Relaxed surfaces of BVO4 (C2221)

Miller indices refer to the conventional cell with roughly a = 6.9 Å, b = 6.9 Å, c = 6.8 Å. A slab's termination, or an adsorbate's site, needn't be the most stable one. Unless it was free, the lattice is the bulk crystal's, which may come from another functional.

A (110) slab (6 B, 24 O and 6 V atoms), relaxed in r2SCAN with the first 14 atoms held:
36
Lattice="4.9333 0 0 0 6.773 0 0 0 28.5457" pbc="T T F"
O 3.628 6.357 11.399
O 1.287 2.97 12.213
B 3.447 0 12.792
O 2.055 0.416 12.978
O 4.314 1.131 13.089
V 0.982 1.693 13.287
O 3.747 5.642 13.658
O 1.186 2.256 14.888
V 3.951 5.08 15.259
O 0.619 4.517 15.457
O 2.878 3.803 15.567
B 1.486 3.386 15.754
O 3.646 6.357 16.332
O 1.305 2.97 17.147
O 1.345 2.929 7.394
O 4.183 1.233 7.894
O 2.002 0.339 8.131
B 3.35 0.216 8.224
V 0.917 1.737 8.319
O 3.851 5.785 8.712
O 1.052 2.23 9.983
V 3.897 5.091 10.307
O 2.778 3.834 10.53
O 0.522 4.494 10.556
B 1.405 3.352 10.796
B 3.528 6.739 17.75
O 2.155 0.447 18.016
O 4.412 1.108 17.99
V 1.036 1.704 18.238
O 3.881 5.617 18.563
O 1.082 2.399 19.834
V 4.017 5.123 20.227
B 1.583 3.602 20.322
O 2.931 3.726 20.415
O 0.75 4.619 20.652
O 3.588 6.315 21.151

A (011) slab (10 B, 40 O and 10 V atoms), relaxed in r2SCAN with the first 20 atoms held:
60
Lattice="6.9894 0 0 0 9.7145 0 0 0 26.9748" pbc="T T F"
O 6.447 8.76 11.538
O 5.715 6.068 11.59
O 4.037 4.484 12.135
O 4.769 0.635 12.15
O 0.542 3.005 12.412
O 1.275 6.853 12.397
O 2.22 1.42 12.957
O 2.953 8.443 13.009
V 3.495 0.318 13.244
B 1.396 2.496 13.487
B 2.098 7.353 13.487
V 3.495 4.674 13.731
O 2.22 3.572 14.018
O 2.953 6.264 13.966
O 0.542 1.988 14.563
O 1.275 7.854 14.578
O 4.037 0.509 14.839
O 4.769 4.357 14.825
O 6.447 5.947 15.437
O 5.715 8.638 15.385
O 4.701 5.496 7.315
O 3.768 9.554 7.437
O 2.191 6.384 8.094
O 3.082 3.505 8.195
V 3.54 5.234 8.337
B 1.662 7.219 9.017
V 3.418 9.641 8.962
B 2.355 2.759 9.063
O 2.681 1.481 9.381
O 2.221 8.394 9.396
O 1.251 3.313 9.692
O 0.493 6.865 9.69
O 4.857 9.411 9.911
O 4.041 5.479 9.98
O 6.5 1.241 10.618
O 5.694 3.894 10.554
V 6.986 2.838 10.822
B 5.595 0.143 11.037
B 4.861 5.001 11.039
V 6.973 7.167 11.321
V 6.973 7.54 15.654
B 5.595 4.85 15.938
B 4.861 9.706 15.936
V 6.986 2.154 16.153
O 5.694 1.098 16.42
O 6.5 3.751 16.357
O 4.041 9.228 16.995
O 4.857 5.296 17.064
O 1.251 1.679 17.283
O 0.493 7.842 17.285
O 2.681 3.512 17.594
O 2.221 6.313 17.579
B 2.355 2.233 17.912
V 3.418 5.066 18.013
B 1.662 7.488 17.958
V 3.54 9.473 18.638
O 3.082 1.488 18.78
O 2.191 8.323 18.881
O 3.768 5.153 19.538
O 4.701 9.211 19.66

A (101) slab (10 B, 40 O and 10 V atoms), relaxed in r2SCAN with the first 20 atoms held:
60
Lattice="6.9641 0 0 0 9.7326 0 0 0 26.876" pbc="T T F"
O 5.849 4.966 11.546
O 6.562 7.247 11.489
O 0.402 1.702 12.147
O 1.115 5.545 12.144
O 3.884 3.164 12.297
O 4.597 9.054 12.3
O 2.367 9.633 12.898
O 3.08 7.352 12.955
B 3.482 8.73 13.194
V 1.391 1.178 13.438
V 2.091 6.045 13.438
B 3.482 3.359 13.682
O 3.08 4.738 13.921
O 2.367 2.456 13.978
O 4.597 3.036 14.576
O 3.884 8.925 14.579
O 0.402 0.655 14.729
O 1.115 6.544 14.732
O 5.849 7.124 15.33
O 6.562 4.842 15.387
O 0.4 6.599 7.299
O 1.341 0.619 7.446
O 2.386 4.87 7.94
O 3.142 2.65 8.095
V 1.353 6.213 8.484
V 2.142 1.273 8.626
B 3.136 3.925 8.56
O 2.369 7.606 8.902
O 3.228 0.052 9.345
B 3.349 8.434 9.304
O 3.879 4.27 9.685
O 4.554 7.912 9.768
O 1.1 1.834 9.888
O 0.412 5.715 9.862
O 6.534 0.127 10.523
O 5.829 2.42 10.487
B 0.008 1.518 10.745
V 4.868 3.7 11.007
V 5.582 8.544 11.023
B 0.02 5.862 11.216
B 0.02 6.227 15.659
V 5.582 3.545 15.853
V 4.868 8.389 15.869
B 0.008 0.839 16.131
O 6.534 2.23 16.353
O 5.829 9.669 16.389
O 1.1 0.522 16.988
O 0.412 6.374 17.014
O 4.554 4.178 17.108
O 3.879 7.819 17.191
O 3.228 2.305 17.531
B 3.349 3.655 17.572
O 2.369 4.483 17.974
V 2.142 1.083 18.25
B 3.136 8.164 18.316
V 1.353 5.876 18.392
O 3.142 9.439 18.781
O 2.386 7.219 18.936
O 1.341 1.738 19.43
O 0.4 5.49 19.577
